Relaxed structures from a DFT study of these cases, among others:
- an antiparallel bilayer of HfS2 on GaS in AbbA BaC stacking; sites lettered from the bottom, anions in capitals, strained to a common lattice
- an antiparallel bilayer of HfS2 on GaS in AbbA CbA stacking; sites lettered from the bottom, anions in capitals, strained to a common lattice
- an antiparallel bilayer of HfS2 on GaS midway between AbbA BaC and AbbA CbA stacking; sites lettered from the bottom, anions in capitals, strained to a common lattice
- an antiparallel bilayer of HfS2 on GaS in AbbA AcB stacking; sites lettered from the bottom, anions in capitals, strained to a common lattice
- an antiparallel bilayer of HfS2 on GaS sliding from AbbA BaC to AbbA CbA stacking; sites lettered from the bottom, anions in capitals, strained to a common lattice
- an antiparallel bilayer of HfS2 on GaS with its upper layer shifted 1/6 of the cell's long diagonal from AbbA AcB stacking; sites lettered from the bottom, anions in capitals, strained to a common lattice
- an antiparallel bilayer of HfS2 on GaS with its upper layer shifted 5/12 of the cell's long diagonal from AbbA AcB stacking; sites lettered from the bottom, anions in capitals, strained to a common lattice
- an antiparallel bilayer of HfS2 on GaS with its upper layer shifted 7/12 of the cell's long diagonal from AbbA AcB stacking; sites lettered from the bottom, anions in capitals, strained to a common lattice

They can include metastable forms, forms that only their symmetry keeps from distorting, and reference structures, such as a clean host or a free molecule. Many lattices were held, and may come from another functional.

A free-standing sheet (1 Hf and 2 S atoms), relaxed in r2SCAN+rVV10:
3
Lattice="3.1631 -1.8135 0 3.1631 1.8135 0 0 0 17" pbc="T T F"
S 0.003 0 7.067
Hf 2.109 0 8.5
S 4.215 0 9.933

A free-standing sheet (2 Ga and 2 S atoms), relaxed in r2SCAN+rVV10:
4
Lattice="3.1179 -1.8001 0 3.1179 1.8001 0 0 0 19" pbc="T T F"
S 0 0 7.215
Ga 2.079 0 8.281
Ga 2.079 0 10.719
S 0 0 11.785

A free-standing sheet (1 Hf and 2 S atoms), relaxed in r2SCAN+rVV10:
3
Lattice="3.1179 -1.8001 0 3.1179 1.8001 0 0 0 17" pbc="T T F"
S 0 0 7.05
Hf 2.079 0 8.5
S 4.157 0 9.95

A free-standing sheet (2 Ga, 1 Hf and 4 S atoms), relaxed in r2SCAN+rVV10:
7
Lattice="3.1179 -1.8001 0 3.1179 1.8001 0 0 0 25" pbc="T T F"
S 0 0 6.929
Ga 2.079 0 7.995
Ga 2.079 0 10.433
S 0 0 11.498
S 0 0 15.189
Hf 4.157 0 16.639
S 2.079 0 18.089

A free-standing sheet (2 Ga, 1 Hf and 4 S atoms), relaxed in r2SCAN+rVV10 with the layers' lateral shift held:
7
Lattice="3.1179 -1.8001 0 3.1179 1.8001 0 0 0 25" pbc="T T F"
S 0.008 0 7.042
Ga 2.087 0 8.107
Ga 2.072 0 10.546
S 6.226 0 11.611
S 1.042 0 15.065
Hf 5.194 0 16.515
S 3.118 0 17.965

A free-standing sheet (2 Ga, 1 Hf and 4 S atoms), relaxed in r2SCAN+rVV10:
7
Lattice="3.1179 -1.8001 0 3.1179 1.8001 0 0 0 25" pbc="T T F"
S 0 0 7.199
Ga 2.079 0 8.265
Ga 2.079 0 10.703
S 0 0 11.767
S 2.079 0 14.941
Hf 0 0 16.391
S 4.157 0 17.841

A free-standing sheet (2 Ga, 1 Hf and 4 S atoms), relaxed in r2SCAN+rVV10 with the layers' lateral shift held:
7
Lattice="3.1179 -1.8001 0 3.1179 1.8001 0 0 0 25" pbc="T T F"
S 6.233 0 7.174
Ga 2.076 0 8.24
Ga 2.081 0 10.678
S 0.003 0 11.742
S 2.597 0 14.951
Hf 0.521 0 16.401
S 4.677 0 17.851

A free-standing sheet (2 Ga, 1 Hf and 4 S atoms), relaxed in r2SCAN+rVV10 with the layers' lateral shift held:
7
Lattice="3.1179 -1.8001 0 3.1179 1.8001 0 0 0 25" pbc="T T F"
S 0 0 7.165
Ga 2.079 0 8.231
Ga 2.079 0 10.669
S 6.235 0 11.734
S 3.118 0 14.956
Hf 1.04 0 16.406
S 5.196 0 17.856

A free-standing sheet (2 Ga, 1 Hf and 4 S atoms), relaxed in r2SCAN+rVV10 with the layers' lateral shift held:
7
Lattice="3.1179 -1.8001 0 3.1179 1.8001 0 0 0 25" pbc="T T F"
S 0.004 0 7.2
Ga 2.082 0 8.266
Ga 2.076 0 10.704
S 6.23 0 11.768
S 3.639 0 14.917
Hf 1.558 0 16.367
S 5.715 0 17.817

A free-standing sheet (2 Ga, 1 Hf and 4 S atoms), relaxed in r2SCAN+rVV10:
7
Lattice="3.1179 -1.8001 0 3.1179 1.8001 0 0 0 25" pbc="T T F"
S 0 0 7.24
Ga 2.079 0 8.306
Ga 2.079 0 10.744
S 0 0 11.808
S 4.157 0 14.886
Hf 2.079 0 16.336
S 0 0 17.787

A free-standing sheet (2 Ga, 1 Hf and 4 S atoms), relaxed in r2SCAN+rVV10 with the layers' lateral shift held:
7
Lattice="3.1179 -1.8001 0 3.1179 1.8001 0 0 0 25" pbc="T T F"
S 6.227 0 7.048
Ga 2.07 0 8.114
Ga 2.085 0 10.552
S 0.011 0 11.617
S 5.194 0 15.056
Hf 3.12 0 16.506
S 1.04 0 17.956

A free-standing sheet (1 Hf and 2 S atoms), relaxed in rev-vdW-DF2:
3
Lattice="3.1544 -1.8085 0 3.1544 1.8085 0 0 0 17" pbc="T T F"
S 0.003 0 7.052
Hf 2.103 0 8.5
S 4.203 0 9.948

A free-standing sheet (2 Ga and 2 S atoms), relaxed in rev-vdW-DF2:
4
Lattice="3.125 -1.8042 0 3.125 1.8042 0 0 0 19" pbc="T T F"
S 0 0 7.184
Ga 2.083 0 8.273
Ga 2.083 0 10.727
S 0 0 11.816

A free-standing sheet (1 Hf and 2 S atoms), relaxed in rev-vdW-DF2:
3
Lattice="3.125 -1.8042 0 3.125 1.8042 0 0 0 17" pbc="T T F"
S 0 0 7.042
Hf 2.083 0 8.5
S 4.167 0 9.958

A free-standing sheet (2 Ga, 1 Hf and 4 S atoms), relaxed in rev-vdW-DF2:
7
Lattice="3.125 -1.8042 0 3.125 1.8042 0 0 0 25" pbc="T T F"
S 0 0 6.927
Ga 2.083 0 8.016
Ga 2.083 0 10.47
S 0 0 11.561
S 0 0 15.163
Hf 4.167 0 16.621
S 2.083 0 18.079

A free-standing sheet (2 Ga, 1 Hf and 4 S atoms), relaxed in rev-vdW-DF2 with the layers' lateral shift held:
7
Lattice="3.125 -1.8042 0 3.125 1.8042 0 0 0 25" pbc="T T F"
S 0.011 0 7.034
Ga 2.095 0 8.124
Ga 2.074 0 10.578
S 6.237 0 11.668
S 1.045 0 15.046
Hf 5.205 0 16.504
S 3.125 0 17.962

A free-standing sheet (2 Ga, 1 Hf and 4 S atoms), relaxed in rev-vdW-DF2:
7
Lattice="3.125 -1.8042 0 3.125 1.8042 0 0 0 25" pbc="T T F"
S 0 0 7.184
Ga 2.083 0 8.274
Ga 2.083 0 10.728
S 0 0 11.818
S 2.083 0 14.932
Hf 0 0 16.391
S 4.167 0 17.848

A free-standing sheet (2 Ga, 1 Hf and 4 S atoms), relaxed in rev-vdW-DF2 with the layers' lateral shift held:
7
Lattice="3.125 -1.8042 0 3.125 1.8042 0 0 0 25" pbc="T T F"
S 6.246 0 7.16
Ga 2.079 0 8.249
Ga 2.087 0 10.703
S 0.004 0 11.793
S 2.603 0 14.942
Hf 0.522 0 16.401
S 4.687 0 17.858

A free-standing sheet (2 Ga, 1 Hf and 4 S atoms), relaxed in rev-vdW-DF2 with the layers' lateral shift held:
7
Lattice="3.125 -1.8042 0 3.125 1.8042 0 0 0 25" pbc="T T F"
S 0.001 0 7.153
Ga 2.084 0 8.243
Ga 2.083 0 10.697
S 6.248 0 11.787
S 3.125 0 14.943
Hf 1.042 0 16.402
S 5.208 0 17.86

A free-standing sheet (2 Ga, 1 Hf and 4 S atoms), relaxed in rev-vdW-DF2 with the layers' lateral shift held:
7
Lattice="3.125 -1.8042 0 3.125 1.8042 0 0 0 25" pbc="T T F"
S 0.007 0 7.192
Ga 2.09 0 8.282
Ga 2.078 0 10.736
S 6.242 0 11.825
S 3.647 0 14.898
Hf 1.562 0 16.357
S 5.728 0 17.815

A free-standing sheet (2 Ga, 1 Hf and 4 S atoms), relaxed in rev-vdW-DF2:
7
Lattice="3.125 -1.8042 0 3.125 1.8042 0 0 0 25" pbc="T T F"
S 0 0 7.235
Ga 2.083 0 8.324
Ga 2.083 0 10.779
S 0 0 11.868
S 4.167 0 14.864
Hf 2.083 0 16.324
S 0 0 17.781

A free-standing sheet (2 Ga, 1 Hf and 4 S atoms), relaxed in rev-vdW-DF2 with the layers' lateral shift held:
7
Lattice="3.125 -1.8042 0 3.125 1.8042 0 0 0 25" pbc="T T F"
S 6.238 0 7.044
Ga 2.072 0 8.133
Ga 2.093 0 10.587
S 0.014 0 11.677
S 5.205 0 15.034
Hf 3.127 0 16.492
S 1.042 0 17.95

A free-standing sheet (1 Hf and 2 S atoms), relaxed in optB86b-vdW:
3
Lattice="3.1504 -1.8062 0 3.1504 1.8062 0 0 0 17" pbc="T T F"
S 0.003 0 7.05
Hf 2.1 0 8.5
S 4.198 0 9.95

A free-standing sheet (2 Ga and 2 S atoms), relaxed in optB86b-vdW:
4
Lattice="3.1193 -1.8009 0 3.1193 1.8009 0 0 0 19" pbc="T T F"
S 0 0 7.184
Ga 2.08 0 8.275
Ga 2.08 0 10.725
S 0 0 11.816

A free-standing sheet (1 Hf and 2 S atoms), relaxed in optB86b-vdW:
3
Lattice="3.1193 -1.8009 0 3.1193 1.8009 0 0 0 17" pbc="T T F"
S 0 0 7.039
Hf 2.08 0 8.5
S 4.159 0 9.961

A free-standing sheet (2 Ga, 1 Hf and 4 S atoms), relaxed in optB86b-vdW:
7
Lattice="3.1193 -1.8009 0 3.1193 1.8009 0 0 0 25" pbc="T T F"
S 0 0 6.927
Ga 2.08 0 8.018
Ga 2.08 0 10.468
S 0 0 11.56
S 0 0 15.157
Hf 4.159 0 16.618
S 2.08 0 18.079

A free-standing sheet (2 Ga, 1 Hf and 4 S atoms), relaxed in optB86b-vdW with the layers' lateral shift held:
7
Lattice="3.1193 -1.8009 0 3.1193 1.8009 0 0 0 25" pbc="T T F"
S 0.012 0 7.031
Ga 2.091 0 8.123
Ga 2.069 0 10.573
S 6.225 0 11.665
S 1.043 0 15.043
Hf 5.196 0 16.504
S 3.119 0 17.965

A free-standing sheet (2 Ga, 1 Hf and 4 S atoms), relaxed in optB86b-vdW:
7
Lattice="3.1193 -1.8009 0 3.1193 1.8009 0 0 0 25" pbc="T T F"
S 0 0 7.18
Ga 2.08 0 8.271
Ga 2.08 0 10.721
S 0 0 11.813
S 2.08 0 14.931
Hf 0 0 16.392
S 4.159 0 17.853

A free-standing sheet (2 Ga, 1 Hf and 4 S atoms), relaxed in optB86b-vdW with the layers' lateral shift held:
7
Lattice="3.1193 -1.8009 0 3.1193 1.8009 0 0 0 25" pbc="T T F"
S 6.234 0 7.155
Ga 2.075 0 8.247
Ga 2.084 0 10.697
S 0.004 0 11.788
S 2.598 0 14.941
Hf 0.521 0 16.402
S 4.679 0 17.863

A free-standing sheet (2 Ga, 1 Hf and 4 S atoms), relaxed in optB86b-vdW with the layers' lateral shift held:
7
Lattice="3.1193 -1.8009 0 3.1193 1.8009 0 0 0 25" pbc="T T F"
S 0.001 0 7.148
Ga 2.08 0 8.239
Ga 2.08 0 10.69
S 6.237 0 11.781
S 3.119 0 14.943
Hf 1.04 0 16.404
S 5.198 0 17.865

A free-standing sheet (2 Ga, 1 Hf and 4 S atoms), relaxed in optB86b-vdW with the layers' lateral shift held:
7
Lattice="3.1193 -1.8009 0 3.1193 1.8009 0 0 0 25" pbc="T T F"
S 0.007 0 7.188
Ga 2.086 0 8.279
Ga 2.075 0 10.729
S 6.23 0 11.82
S 3.641 0 14.897
Hf 1.559 0 16.359
S 5.718 0 17.82

A free-standing sheet (2 Ga, 1 Hf and 4 S atoms), relaxed in optB86b-vdW:
7
Lattice="3.1193 -1.8009 0 3.1193 1.8009 0 0 0 25" pbc="T T F"
S 0 0 7.229
Ga 2.08 0 8.32
Ga 2.08 0 10.77
S 0 0 11.861
S 4.159 0 14.865
Hf 2.08 0 16.327
S 0 0 17.788

A free-standing sheet (2 Ga, 1 Hf and 4 S atoms), relaxed in optB86b-vdW with the layers' lateral shift held:
7
Lattice="3.1193 -1.8009 0 3.1193 1.8009 0 0 0 25" pbc="T T F"
S 6.226 0 7.041
Ga 2.067 0 8.133
Ga 2.089 0 10.582
S 0.014 0 11.674
S 5.196 0 15.03
Hf 3.122 0 16.491
S 1.04 0 17.952

A free-standing sheet (1 Hf and 2 S atoms), relaxed in LDA:
3
Lattice="3.1084 -1.7822 0 3.1084 1.7822 0 0 0 17" pbc="T T F"
S 0.003 0 7.063
Hf 2.072 0 8.5
S 4.141 0 9.937

A free-standing sheet (2 Ga and 2 S atoms), relaxed in LDA:
4
Lattice="3.072 -1.7736 0 3.072 1.7736 0 0 0 19" pbc="T T F"
S 0 0 7.22
Ga 2.048 0 8.295
Ga 2.048 0 10.705
S 0 0 11.78

A free-standing sheet (1 Hf and 2 S atoms), relaxed in LDA:
3
Lattice="3.072 -1.7736 0 3.072 1.7736 0 0 0 17" pbc="T T F"
S 0 0 7.049
Hf 2.048 0 8.5
S 4.096 0 9.951

A free-standing sheet (2 Ga, 1 Hf and 4 S atoms), relaxed in LDA:
7
Lattice="3.072 -1.7736 0 3.072 1.7736 0 0 0 25" pbc="T T F"
S 0 0 7.006
Ga 2.048 0 8.081
Ga 2.048 0 10.491
S 0 0 11.567
S 0 0 15.086
Hf 4.096 0 16.537
S 2.048 0 17.988

A free-standing sheet (2 Ga, 1 Hf and 4 S atoms), relaxed in LDA with the layers' lateral shift held:
7
Lattice="3.072 -1.7736 0 3.072 1.7736 0 0 0 25" pbc="T T F"
S 0.007 0 7.112
Ga 2.055 0 8.187
Ga 2.042 0 10.597
S 6.136 0 11.674
S 1.026 0 14.969
Hf 5.117 0 16.421
S 3.073 0 17.872

A free-standing sheet (2 Ga, 1 Hf and 4 S atoms), relaxed in LDA:
7
Lattice="3.072 -1.7736 0 3.072 1.7736 0 0 0 25" pbc="T T F"
S 0 0 7.271
Ga 2.048 0 8.346
Ga 2.048 0 10.757
S 0 0 11.833
S 2.048 0 14.838
Hf 0 0 16.292
S 4.096 0 17.742

A free-standing sheet (2 Ga, 1 Hf and 4 S atoms), relaxed in LDA with the layers' lateral shift held:
7
Lattice="3.072 -1.7736 0 3.072 1.7736 0 0 0 25" pbc="T T F"
S 6.141 0 7.244
Ga 2.045 0 8.32
Ga 2.051 0 10.73
S 0.003 0 11.807
S 2.559 0 14.852
Hf 0.514 0 16.306
S 4.607 0 17.756

A free-standing sheet (2 Ga, 1 Hf and 4 S atoms), relaxed in LDA with the layers' lateral shift held:
7
Lattice="3.072 -1.7736 0 3.072 1.7736 0 0 0 25" pbc="T T F"
S 0.001 0 7.243
Ga 2.049 0 8.318
Ga 2.048 0 10.729
S 6.142 0 11.805
S 3.072 0 14.847
Hf 1.025 0 16.3
S 5.119 0 17.751

A free-standing sheet (2 Ga, 1 Hf and 4 S atoms), relaxed in LDA with the layers' lateral shift held:
7
Lattice="3.072 -1.7736 0 3.072 1.7736 0 0 0 25" pbc="T T F"
S 0.007 0 7.29
Ga 2.054 0 8.365
Ga 2.043 0 10.776
S 6.136 0 11.852
S 3.585 0 14.791
Hf 1.536 0 16.245
S 5.631 0 17.696

A free-standing sheet (2 Ga, 1 Hf and 4 S atoms), relaxed in LDA:
7
Lattice="3.072 -1.7736 0 3.072 1.7736 0 0 0 25" pbc="T T F"
S 0 0 7.339
Ga 2.048 0 8.415
Ga 2.048 0 10.825
S 0 0 11.901
S 4.096 0 14.746
Hf 2.048 0 16.202
S 0 0 17.652

A free-standing sheet (2 Ga, 1 Hf and 4 S atoms), relaxed in LDA with the layers' lateral shift held:
7
Lattice="3.072 -1.7736 0 3.072 1.7736 0 0 0 25" pbc="T T F"
S 6.136 0 7.125
Ga 2.04 0 8.2
Ga 2.055 0 10.61
S 0.01 0 11.686
S 5.118 0 14.952
Hf 3.074 0 16.404
S 1.024 0 17.855

A free-standing sheet (2 Ga, 1 Hf and 4 S atoms), relaxed in r2SCAN+rVV10 with the layers' lateral shift held:
7
Lattice="3.1179 -1.8001 0 3.1179 1.8001 0 0 0 25" pbc="T T F"
S 3.118 1.791 7.113
Ga 2.079 -0.009 8.178
Ga 2.079 0.007 10.617
S 3.117 -1.789 11.681
S 3.118 0.447 15.001
Hf 1.04 0.452 16.451
S 5.196 0.451 17.901
